Relaxed structures from a DFT study of Si on Al's site next to a vacancy of Al in Al2O3 (R-3c)

They can include metastable forms and reference structures, such as a clean host or a free molecule. Learned potentials proposed many of the starting structures, and made any amorphous part.

A periodic cell (Al74O114Si, charge -1, net moment 1 μB), relaxed in DD-r2SCAN (32.2% exact exchange):
189
Lattice="4.7188 10.8976 -4.2966 7.0782 -9.5354 -4.2966 -11.797 -1.3622 -4.2966" pbc="T T T"
O -0.716 -1.479 -11.818
O 1.635 0.105 -11.807
O -0.903 1.364 -11.768
Al -0.017 -0.004 -10.958
Al 0.007 -2.728 -10.511
Al 2.359 1.361 -10.496
Al -2.348 1.515 -10.516
O -1.635 -5.338 -9.675
O -3.798 -4.074 -9.671
O 0.903 -4.086 -9.666
O -1.634 -2.827 -9.673
O 3.062 -2.823 -9.726
O 0.72 -1.251 -9.669
O 5.437 -1.251 -9.657
O -3.997 -1.248 -9.673
O -1.449 0.028 -9.665
O 3.272 -0.001 -9.668
O 5.436 1.248 -9.666
O -3.993 1.275 -9.69
O 3.073 2.836 -9.657
O 0.89 4.079 -9.686
O 0.733 1.254 -9.649
O -1.632 2.826 -9.52
O -3.817 4.084 -9.523
O -1.633 5.345 -9.517
Al -4.667 -5.443 -8.834
Al 0.002 -5.448 -8.825
Al 2.363 -1.369 -8.839
Al -2.354 -1.34 -8.848
Al 7.076 -1.325 -8.833
Al -4.732 2.72 -8.814
Al 0.004 2.72 -8.808
Al 4.713 2.72 -8.833
Al -2.36 6.819 -8.809
Si -2.366 4.085 -8.565
Al -2.353 -4.077 -8.352
Al 2.353 -4.079 -8.371
Al -4.714 -0.004 -8.359
Al -0.002 0.003 -8.351
Al 9.448 -0.007 -8.355
Al 2.358 4.093 -8.356
Al -4.724 8.165 -8.356
Al -4.692 -8.21 -8.309
Al 4.708 -0.011 -8.341
O -5.446 -6.699 -7.624
O 3.978 -4.147 -7.648
O -3.22 2.787 -7.556
O -0.803 3.988 -7.552
O 8.724 3.977 -7.633
O -3.056 5.479 -7.554
O -0.908 -9.54 -7.515
O -3.066 -8.285 -7.511
O -0.725 -6.7 -7.513
O -3.27 -5.446 -7.536
O 1.461 -5.443 -7.499
O -5.451 -4.195 -7.483
O -0.722 -4.199 -7.52
O -3.081 -2.607 -7.522
O 1.623 -2.606 -7.537
O 6.353 -2.634 -7.497
O -5.629 -1.363 -7.514
O -0.915 -1.361 -7.522
O 3.805 -1.375 -7.522
O 8.518 -1.361 -7.525
O -3.074 -0.098 -7.533
O 1.638 -0.103 -7.519
O 6.355 -0.11 -7.517
O -5.427 1.474 -7.521
O -0.699 1.46 -7.478
O 3.985 1.472 -7.515
O 8.72 1.467 -7.535
O 1.428 2.748 -7.502
O 6.155 2.71 -7.516
O -5.475 3.956 -7.49
O 3.991 3.979 -7.51
O -7.803 5.557 -7.525
O 1.611 5.551 -7.518
O -5.628 6.794 -7.533
O -0.92 6.845 -7.485
O -3.09 8.044 -7.517
Al -2.374 -6.79 -6.679
Al 2.511 -6.748 -6.677
Al 4.688 -2.862 -6.678
Al -4.711 -2.741 -6.669
Al -0.001 -2.724 -6.687
Al 9.441 -2.718 -6.682
Al -7.073 1.36 -6.673
Al -2.356 1.39 -6.697
Al 2.351 1.366 -6.673
Al 7.104 1.369 -6.683
Al -4.706 5.425 -6.701
Al -0.048 5.443 -6.718
Al 4.729 5.46 -6.668
Al -2.359 9.527 -6.676
Al 2.347 -9.514 -6.232
Al -4.861 -5.515 -6.217
Al 0.019 -5.471 -6.207
Al -7.076 -1.365 -6.206
Al -2.36 -1.353 -6.216
Al 2.374 -1.36 -6.226
Al 7.055 -1.365 -6.206
Al -9.433 2.717 -6.215
Al -4.724 2.734 -6.199
Al -0.022 2.715 -6.193
Al 4.716 2.723 -6.206
Al 7.205 6.72 -6.225
Al -2.354 6.797 -6.185
Al 2.358 6.809 -6.224
O 3.083 -8.075 -5.401
O 0.907 -6.815 -5.351
O -1.642 -5.562 -5.371
O 7.815 -5.561 -5.402
O -8.696 -3.997 -5.394
O -4.02 -3.996 -5.371
O 0.708 -3.979 -5.373
O -6.17 -2.719 -5.36
O -1.453 -2.724 -5.375
O 3.265 -2.718 -5.402
O -8.711 -1.483 -5.364
O -3.995 -1.474 -5.375
O 0.724 -1.473 -5.379
O 5.441 -1.471 -5.358
O -6.354 0.11 -5.374
O -1.63 0.112 -5.368
O 3.081 0.116 -5.368
O -3.805 1.346 -5.436
O -8.522 1.358 -5.367
O 0.914 1.364 -5.357
O 5.635 1.365 -5.366
O -6.359 2.61 -5.363
O -1.626 2.63 -5.359
O 3.075 2.616 -5.367
O -4.022 4.2 -5.397
O 0.704 4.198 -5.365
O 5.43 4.185 -5.358
O -1.434 5.447 -5.371
O 3.263 5.447 -5.372
O 0.725 6.731 -5.381
O 5.462 6.685 -5.373
O 3.085 8.277 -5.377
O 0.914 9.546 -5.384
O 5.653 -6.812 -5.263
O 3.087 -5.563 -5.26
O 5.452 -3.995 -5.282
Al -2.383 -4.09 -4.556
Al 4.697 -8.22 -4.546
Al 2.333 -4.051 -4.546
Al -9.417 -0.01 -4.526
Al -4.712 0.012 -4.545
Al 0.004 -0.007 -4.533
Al 4.719 0.006 -4.537
Al 2.356 4.083 -4.528
Al 4.733 8.15 -4.55
Al -2.444 4.081 -4.441
Al 4.718 -5.451 -4.302
Al 2.313 -6.821 -4.057
Al -4.724 -2.722 -4.061
Al -0.008 -2.731 -4.06
Al 4.736 -2.682 -4.06
Al -2.354 1.36 -4.072
Al 4.718 5.446 -4.06
Al 0.044 5.545 -4.128
Al -7.059 1.368 -4.041
Al 2.352 1.362 -4.047
O 3.812 -4.092 -3.337
O -3.098 2.774 -3.341
O -0.786 4.057 -3.348
O 1.639 -5.352 -3.18
O -0.925 -4.094 -3.227
O -3.084 -2.838 -3.231
O 1.633 -2.84 -3.239
O -0.722 -1.256 -3.224
O -5.448 -1.25 -3.225
O 3.991 -1.241 -3.221
O -3.269 -0.016 -3.246
O 1.448 -0.01 -3.215
O -5.426 1.263 -3.228
O -0.72 1.255 -3.194
O 3.996 1.257 -3.22
O 1.615 2.83 -3.213
O 3.798 4.079 -3.221
O 1.644 5.355 -3.242
Al -2.366 -1.364 -2.394
Al 2.359 -1.395 -2.387
Al -0.032 2.698 -2.287
Al 0.01 -0.016 -1.912
O 0.921 -1.375 -1.076
O -1.624 -0.125 -1.076
O 0.732 1.452 -1.051

A periodic cell (Al74O114Si, charge -2), relaxed in DD-r2SCAN (32.2% exact exchange):
189
Lattice="4.7188 10.8976 -4.2966 7.0782 -9.5354 -4.2966 -11.797 -1.3622 -4.2966" pbc="T T T"
O -0.717 -1.477 -11.819
O 1.634 0.104 -11.807
O -0.904 1.367 -11.771
Al -0.019 0 -10.961
Al 0.007 -2.729 -10.513
Al 2.357 1.361 -10.501
Al -2.347 1.519 -10.518
O -1.636 -5.341 -9.675
O -3.8 -4.073 -9.669
O 0.9 -4.087 -9.665
O -1.634 -2.828 -9.673
O 3.06 -2.818 -9.732
O 0.719 -1.252 -9.67
O 5.436 -1.252 -9.656
O -3.998 -1.248 -9.67
O -1.45 0.027 -9.667
O 3.271 -0.001 -9.668
O 5.434 1.247 -9.664
O -3.991 1.275 -9.688
O 0.732 1.253 -9.653
O 3.074 2.836 -9.66
O 0.89 4.079 -9.688
O -1.631 2.826 -9.52
O -3.816 4.085 -9.52
O -1.634 5.347 -9.52
Al -0.001 -5.45 -8.826
Al -4.672 -5.446 -8.84
Al 2.364 -1.373 -8.837
Al 7.076 -1.362 -8.826
Al -2.354 -1.34 -8.848
Al -4.728 2.721 -8.804
Al 0.006 2.718 -8.804
Al 4.71 2.717 -8.831
Al -2.359 6.819 -8.804
Si -2.36 4.086 -8.56
Al -2.356 -4.078 -8.356
Al 2.356 -4.09 -8.376
Al -4.712 -0.001 -8.356
Al -0.001 0.003 -8.353
Al 9.442 -0.008 -8.356
Al 2.356 4.094 -8.356
Al -4.724 8.167 -8.356
Al -4.688 -8.211 -8.35
Al 4.713 -0.016 -8.338
O -5.446 -6.7 -7.625
O 3.941 -4.128 -7.628
O -3.221 2.787 -7.557
O -0.805 3.991 -7.557
O 8.717 3.978 -7.625
O -3.055 5.481 -7.557
O -0.91 -9.542 -7.515
O -3.067 -8.286 -7.512
O -0.729 -6.702 -7.514
O -3.272 -5.443 -7.533
O 1.45 -5.447 -7.496
O -5.452 -4.19 -7.474
O -0.725 -4.198 -7.52
O -3.082 -2.607 -7.522
O 1.618 -2.605 -7.54
O 6.353 -2.62 -7.496
O -5.628 -1.361 -7.51
O -0.915 -1.363 -7.524
O 3.804 -1.372 -7.519
O 8.523 -1.36 -7.52
O -3.072 -0.097 -7.532
O 1.638 -0.103 -7.519
O 6.356 -0.105 -7.514
O -5.423 1.475 -7.518
O -0.695 1.457 -7.484
O 3.987 1.471 -7.515
O 8.718 1.467 -7.533
O 1.433 2.739 -7.518
O 6.154 2.711 -7.512
O -5.47 3.959 -7.484
O 3.991 3.98 -7.51
O -7.802 5.559 -7.524
O 1.618 5.562 -7.532
O -5.627 6.794 -7.532
O -0.916 6.843 -7.484
O -3.09 8.045 -7.518
Al -2.379 -6.792 -6.681
Al 2.502 -6.753 -6.673
Al 4.697 -2.878 -6.673
Al -4.711 -2.74 -6.665
Al 0 -2.724 -6.688
Al 9.437 -2.726 -6.688
Al -7.069 1.367 -6.673
Al -2.349 1.396 -6.691
Al 2.349 1.368 -6.673
Al 7.104 1.368 -6.681
Al -4.696 5.421 -6.691
Al -0.036 5.442 -6.691
Al 4.727 5.464 -6.665
Al -2.361 9.523 -6.673
Al 2.348 -9.522 -6.227
Al -4.862 -5.516 -6.222
Al 0.016 -5.471 -6.209
Al -7.078 -1.363 -6.205
Al -2.36 -1.353 -6.216
Al 2.376 -1.36 -6.227
Al 7.05 -1.367 -6.209
Al -9.445 2.708 -6.227
Al -4.706 2.745 -6.179
Al -0.026 2.726 -6.179
Al 4.718 2.726 -6.205
Al 7.207 6.721 -6.222
Al -2.349 6.788 -6.179
Al 2.351 6.806 -6.216
O 3.075 -8.08 -5.392
O -1.641 -5.562 -5.374
O 7.818 -5.557 -5.392
O -8.698 -3.993 -5.392
O -4.019 -3.993 -5.371
O 0.707 -3.978 -5.372
O -6.171 -2.716 -5.357
O -1.454 -2.726 -5.376
O 3.261 -2.71 -5.392
O -8.713 -1.48 -5.364
O -3.996 -1.476 -5.374
O 0.723 -1.471 -5.379
O -6.355 0.109 -5.371
O -1.631 0.099 -5.369
O 3.08 0.118 -5.367
O -3.81 1.335 -5.435
O -8.517 1.359 -5.367
O 0.916 1.366 -5.36
O 5.637 1.368 -5.364
O -6.354 2.609 -5.36
O -1.639 2.602 -5.378
O 3.081 2.616 -5.371
O -4.006 4.204 -5.378
O 0.748 4.206 -5.435
O 5.437 4.187 -5.357
O -1.436 5.453 -5.378
O 3.275 5.451 -5.374
O 0.728 6.712 -5.369
O 5.467 6.689 -5.371
O 3.086 8.277 -5.376
O 0.911 9.535 -5.379
O 0.904 -6.816 -5.349
O 5.635 -6.81 -5.254
O 3.08 -5.563 -5.254
O 5.438 -3.974 -5.254
O 5.441 -1.462 -5.349
Al -2.383 -4.092 -4.551
Al 4.734 8.156 -4.551
Al 4.696 -8.216 -4.544
Al 2.332 -4.047 -4.544
Al -9.428 -0.004 -4.534
Al -4.713 0.01 -4.54
Al 0 0 -4.529
Al 4.716 0.01 -4.534
Al 2.347 4.087 -4.54
Al 4.718 -5.449 -4.303
Al -2.36 4.086 -4.329
Al 2.311 -6.82 -4.053
Al -4.722 -2.726 -4.057
Al -0.01 -2.725 -4.059
Al 4.735 -2.679 -4.053
Al -2.356 1.362 -4.079
Al 4.721 5.447 -4.057
Al -0.003 5.452 -4.079
Al -7.063 1.365 -4.042
Al 2.348 1.374 -4.042
O 3.804 -4.09 -3.329
O -3.116 2.752 -3.332
O -0.827 4.099 -3.332
O 1.635 -5.351 -3.178
O -0.922 -4.09 -3.226
O -3.083 -2.835 -3.228
O 1.629 -2.836 -3.237
O -5.45 -1.254 -3.223
O -0.722 -1.253 -3.224
O 3.989 -1.237 -3.216
O -3.273 -0.02 -3.243
O 1.448 -0.005 -3.217
O -5.434 1.257 -3.222
O -0.728 1.256 -3.199
O 3.998 1.259 -3.219
O 1.627 2.839 -3.222
O 3.809 4.081 -3.223
O 1.652 5.349 -3.243
Al -2.361 -1.362 -2.391
Al 2.351 -1.389 -2.385
Al -0.122 2.819 -2.376
Al 0.009 0.025 -1.912
O 0.917 -1.364 -1.077
O -1.629 -0.123 -1.076
O 0.731 1.466 -1.053

A periodic cell (Al74O114Si, net moment 2 μB), relaxed in r2SCAN:
189
Lattice="4.7594 10.9914 -4.332 7.1392 -9.6175 -4.332 -11.8986 -1.3739 -4.332" pbc="T T T"
O -0.727 -1.493 -11.911
O 1.636 0.122 -11.932
O -1.004 1.251 -11.883
Al 0.023 -0.02 -11.06
Al -0.004 -2.754 -10.592
Al -2.388 1.362 -10.572
Al 2.393 1.372 -10.573
O -1.647 -5.39 -9.761
O -3.84 -4.151 -9.751
O 0.921 -4.121 -9.751
O 0.726 1.261 -9.76
O -1.65 2.86 -9.76
O 0.923 4.118 -9.76
O -1.655 -2.864 -9.749
O 3.11 -2.859 -9.745
O -4.033 -1.269 -9.741
O 0.731 -1.268 -9.748
O 5.491 -1.265 -9.742
O -1.461 -0.011 -9.718
O 3.304 -0.003 -9.744
O -4.034 1.26 -9.744
O 5.495 1.262 -9.74
O 3.119 2.86 -9.718
O -3.843 4.12 -9.748
O -1.658 5.391 -9.718
Al -4.736 -5.624 -8.942
Al -0.004 -5.495 -8.91
Al -2.383 -1.386 -8.898
Al 2.381 -1.378 -8.903
Al 7.148 -1.38 -8.903
Al -4.763 2.747 -8.903
Al 0 2.746 -8.92
Al 4.77 2.749 -8.898
Al -2.387 6.876 -8.898
Al -2.397 -4.133 -8.433
Al 2.384 -4.125 -8.429
Al -4.764 -0.006 -8.416
Al -0.009 -0.005 -8.417
Al 4.765 -0.002 -8.416
Al 9.525 0.014 -8.428
Al -2.378 4.13 -8.417
Al 2.387 4.114 -8.418
Al -4.76 8.263 -8.434
O -0.922 -9.609 -7.575
O -2.965 -8.367 -7.55
O -0.724 -6.755 -7.579
O -5.552 -6.629 -7.55
O -3.305 -5.515 -7.6
O 1.457 -5.493 -7.586
O -5.496 -4.239 -7.576
O -0.737 -4.236 -7.587
O 4.052 -4.237 -7.596
O -3.115 -2.643 -7.58
O 1.654 -2.643 -7.584
O 6.418 -2.65 -7.582
O -5.688 -1.377 -7.577
O -0.925 -1.38 -7.573
O 3.841 -1.378 -7.581
O 8.601 -1.372 -7.584
O -3.112 -0.115 -7.572
O 1.649 -0.115 -7.588
O 6.415 -0.117 -7.577
O -5.493 1.482 -7.581
O -0.732 1.486 -7.587
O 4.034 1.482 -7.572
O 8.799 1.48 -7.575
O -3.303 2.749 -7.588
O 1.458 2.743 -7.587
O 6.226 2.744 -7.58
O -5.495 4.009 -7.584
O -0.726 4.011 -7.587
O 4.036 4.009 -7.573
O 8.807 4.015 -7.6
O -7.864 5.604 -7.586
O -3.112 5.61 -7.573
O 1.654 5.606 -7.588
O -5.678 6.876 -7.587
O -0.923 6.873 -7.572
O -3.11 8.139 -7.58
Al -7.166 -6.882 -6.728
Al 2.38 -6.87 -6.749
Al -2.376 -6.843 -6.729
Al -0.001 -2.756 -6.745
Al 4.768 -2.75 -6.74
Al 9.519 -2.75 -6.749
Al -4.762 -2.744 -6.732
Al -7.145 1.365 -6.74
Al -2.384 1.376 -6.74
Al 2.379 1.367 -6.74
Al 7.136 1.368 -6.732
Al -4.765 5.499 -6.745
Al 0.005 5.496 -6.74
Al 4.766 5.497 -6.745
Al -2.374 9.616 -6.732
Al 0.006 -5.498 -6.26
Al 4.75 -5.489 -6.287
Al 2.383 -1.381 -6.257
Al -4.766 2.746 -6.257
Al 0 2.747 -6.265
Al -9.508 2.75 -6.287
Al 2.383 6.874 -6.257
Al 7.137 6.874 -6.26
Al 2.391 -9.604 -6.247
Al -4.765 -5.485 -6.241
Al -7.158 -1.373 -6.247
Al -2.379 -1.372 -6.249
Al 7.146 -1.392 -6.247
Al 4.756 2.745 -6.249
Al -2.377 6.866 -6.249
O 5.671 -6.867 -5.571
O 7.877 -5.602 -5.572
O 3.134 -8.121 -5.419
O 0.927 -6.872 -5.417
O -1.649 -5.604 -5.416
O 3.11 -5.603 -5.429
O -8.792 -4.006 -5.417
O -4.03 -4.009 -5.412
O 0.728 -4.013 -5.42
O 5.492 -4.023 -5.421
O 3.305 -2.756 -5.421
O -6.221 -2.744 -5.409
O -1.46 -2.748 -5.414
O -8.814 -1.471 -5.419
O -4.031 -1.483 -5.41
O 0.727 -1.493 -5.428
O 5.491 -1.491 -5.415
O -6.416 0.11 -5.415
O -1.644 0.12 -5.405
O 3.108 0.108 -5.423
O -8.609 1.375 -5.421
O -3.839 1.374 -5.423
O 0.92 1.371 -5.43
O 5.678 1.371 -5.41
O -6.418 2.635 -5.421
O -1.652 2.638 -5.43
O 3.097 2.636 -5.405
O -4.035 4.237 -5.428
O 0.731 4.231 -5.43
O 5.488 4.23 -5.413
O -1.453 5.484 -5.405
O 3.308 5.496 -5.428
O 0.731 6.757 -5.423
O 5.49 6.757 -5.419
O 3.113 8.36 -5.421
O 0.924 9.621 -5.414
Al 4.857 -8.161 -4.61
Al -2.378 -4.121 -4.571
Al 2.379 -4.128 -4.578
Al -9.642 0.043 -4.609
Al -4.76 0.008 -4.571
Al 0.014 0.001 -4.592
Al 4.751 -0.007 -4.571
Al -2.385 4.107 -4.592
Al 2.371 4.131 -4.592
Al 4.764 8.245 -4.578
Al 2.397 -6.881 -4.101
Al 4.769 -2.763 -4.096
Al -4.762 -2.744 -4.084
Al -0.001 -2.745 -4.097
Al -7.156 1.37 -4.096
Al -2.367 1.391 -4.084
Al 2.357 1.375 -4.084
Al 0.009 5.474 -4.084
Al 4.756 5.492 -4.097
O 1.656 -5.392 -3.255
O -0.919 -4.118 -3.252
O 1.647 -2.863 -3.254
O 4.031 -1.269 -3.252
O -0.737 -1.244 -3.264
O 1.456 -0.031 -3.295
O -5.493 1.263 -3.252
O -3.134 2.874 -3.295
O 3.824 4.103 -3.264
O 1.677 5.397 -3.295
O 3.831 -4.121 -3.247
O -3.108 -2.856 -3.249
O -5.487 -1.257 -3.245
O -3.295 0.011 -3.25
O -0.705 1.338 -3.23
O 4.016 1.261 -3.25
O 1.572 2.841 -3.23
O -0.868 4.061 -3.23
Al -2.384 -1.367 -2.408
Al 2.378 -1.375 -2.416
Si 0 2.747 -2.206
Al -0.003 -0.013 -1.955
O 0.73 1.473 -1.24
O 0.916 -1.377 -1.097
O -1.643 -0.103 -1.089

A periodic cell (Al74O114Si, charge -1, net moment 1 μB), relaxed in r2SCAN:
189
Lattice="4.7594 10.9914 -4.332 7.1392 -9.6175 -4.332 -11.8986 -1.3739 -4.332" pbc="T T T"
O -0.721 -1.492 -11.915
O 1.648 0.107 -11.906
O -0.912 1.377 -11.866
Al -0.017 -0.003 -11.053
Al 0.008 -2.753 -10.596
Al 2.379 1.373 -10.584
Al -2.367 1.529 -10.603
O -1.65 -5.386 -9.755
O -1.646 -2.853 -9.751
O 3.097 -2.853 -9.8
O -4.03 -1.258 -9.75
O -4.026 1.286 -9.771
O 0.898 4.114 -9.768
O -3.831 -4.108 -9.749
O 0.915 -4.126 -9.744
O 0.73 -1.266 -9.748
O 5.486 -1.261 -9.736
O -1.46 0.026 -9.747
O 3.301 -0.003 -9.747
O 0.741 1.263 -9.73
O 5.484 1.259 -9.745
O 3.1 2.86 -9.738
O -1.645 2.851 -9.602
O -3.85 4.118 -9.603
O -1.649 5.393 -9.599
Al -4.709 -5.49 -8.911
Al -0.004 -5.499 -8.901
Al -2.372 -1.353 -8.923
Al 2.386 -1.382 -8.909
Al 7.14 -1.352 -8.905
Al -4.77 2.742 -8.885
Al 0.006 2.742 -8.885
Al 4.752 2.742 -8.906
Al -2.381 6.879 -8.884
Si -2.384 4.12 -8.64
Al -4.732 -8.282 -8.397
Al -2.374 -4.112 -8.42
Al 2.367 -4.129 -8.441
Al -4.754 -0.004 -8.425
Al 0.001 0 -8.421
Al 4.754 -0.013 -8.407
Al 9.529 -0.008 -8.421
Al 2.379 4.127 -8.423
Al -4.766 8.238 -8.424
O -5.493 -6.756 -7.688
O 4.019 -4.163 -7.722
O 8.796 4.013 -7.694
O -0.917 -9.622 -7.577
O -3.093 -8.356 -7.575
O -0.731 -6.758 -7.574
O -3.298 -5.492 -7.598
O 1.476 -5.495 -7.556
O -0.726 -4.237 -7.583
O -3.107 -2.629 -7.583
O 1.641 -2.635 -7.6
O 6.407 -2.648 -7.554
O -5.678 -1.374 -7.574
O -0.921 -1.375 -7.585
O 3.84 -1.387 -7.582
O 8.595 -1.372 -7.585
O -3.1 -0.099 -7.593
O 1.655 -0.108 -7.58
O 6.412 -0.109 -7.577
O -5.472 1.486 -7.579
O 4.022 1.483 -7.577
O 8.794 1.48 -7.598
O 6.209 2.734 -7.577
O -3.251 2.806 -7.621
O 1.443 2.767 -7.569
O -0.806 4.022 -7.618
O 4.026 4.013 -7.572
O -3.084 5.529 -7.618
O -7.868 5.605 -7.585
O 1.627 5.598 -7.58
O -5.673 6.853 -7.591
O -3.118 8.113 -7.577
O -5.498 -4.229 -7.537
O -0.701 1.468 -7.547
O -5.518 3.99 -7.546
O -0.927 6.905 -7.548
Al -2.372 1.402 -6.761
Al -4.741 5.468 -6.758
Al -0.046 5.492 -6.767
Al -2.398 -6.85 -6.737
Al 2.515 -6.814 -6.719
Al 4.742 -2.876 -6.72
Al -4.751 -2.764 -6.723
Al 0.001 -2.749 -6.743
Al 9.521 -2.745 -6.741
Al -7.134 1.374 -6.729
Al 2.373 1.376 -6.729
Al 7.166 1.381 -6.739
Al 4.768 5.508 -6.723
Al -2.38 9.61 -6.731
Al 2.369 -9.602 -6.279
Al -4.903 -5.563 -6.269
Al 0.015 -5.517 -6.255
Al -7.139 -1.377 -6.254
Al -2.38 -1.368 -6.266
Al 2.395 -1.372 -6.273
Al 7.119 -1.374 -6.254
Al -9.522 2.736 -6.266
Al 4.758 2.747 -6.254
Al 7.268 6.778 -6.273
Al 2.374 6.865 -6.266
Al -0.024 2.731 -6.245
Al -4.759 2.76 -6.242
Al -2.367 6.858 -6.238
O -3.84 1.356 -5.471
O 3.11 -8.145 -5.448
O 0.917 -6.874 -5.395
O -1.657 -5.61 -5.415
O 7.879 -5.603 -5.447
O -8.773 -4.029 -5.438
O -4.054 -4.03 -5.413
O 0.714 -4.014 -5.417
O -6.224 -2.74 -5.402
O -1.465 -2.749 -5.419
O 3.293 -2.741 -5.447
O -8.789 -1.494 -5.408
O -4.029 -1.488 -5.418
O 0.731 -1.487 -5.424
O 5.489 -1.48 -5.398
O -6.41 0.111 -5.416
O -1.643 0.105 -5.414
O 3.107 0.116 -5.412
O -8.594 1.371 -5.411
O 0.922 1.373 -5.403
O 5.685 1.378 -5.409
O -6.412 2.632 -5.405
O -1.65 2.633 -5.426
O 3.103 2.637 -5.412
O -4.04 4.231 -5.427
O 0.725 4.228 -5.436
O 5.48 4.222 -5.4
O -1.446 5.498 -5.429
O 3.295 5.494 -5.415
O 5.511 6.744 -5.415
O 0.73 6.774 -5.414
O 3.112 8.348 -5.42
O 0.921 9.623 -5.427
O 5.689 -6.867 -5.305
O 3.115 -5.608 -5.309
O 5.491 -4.016 -5.312
Al 4.739 -8.289 -4.583
Al -2.403 -4.126 -4.592
Al 2.353 -4.081 -4.584
Al -9.507 -0.006 -4.571
Al -4.756 0.007 -4.581
Al 0.004 -0.008 -4.572
Al 4.758 0.009 -4.574
Al 2.377 4.118 -4.566
Al 4.774 8.223 -4.59
Al -2.4 4.119 -4.472
Al 4.76 -5.495 -4.334
Al 2.332 -6.878 -4.081
Al -0.011 -2.754 -4.09
Al -4.763 -2.747 -4.091
Al 4.778 -2.704 -4.081
Al -7.122 1.378 -4.072
Al -2.372 1.358 -4.119
Al 2.368 1.379 -4.075
Al 4.761 5.493 -4.089
Al 0.017 5.555 -4.127
O 3.84 -4.127 -3.361
O -3.13 2.799 -3.372
O -0.824 4.1 -3.395
O -0.933 -4.129 -3.251
O -3.111 -2.864 -3.254
O 1.645 -2.862 -3.266
O -5.495 -1.261 -3.251
O -0.728 -1.264 -3.251
O -3.298 -0.017 -3.272
O -5.473 1.274 -3.251
O 1.658 5.397 -3.268
O 1.652 -5.397 -3.205
O 4.023 -1.25 -3.245
O 1.457 -0.006 -3.243
O -0.739 1.27 -3.224
O 4.03 1.269 -3.245
O 1.632 2.861 -3.244
O 3.835 4.115 -3.247
Al -2.383 -1.376 -2.413
Al 2.374 -1.404 -2.407
Al -0.083 2.786 -2.353
Al 0.009 0.006 -1.924
O 0.926 -1.381 -1.085
O -1.64 -0.125 -1.085
O 0.734 1.479 -1.066
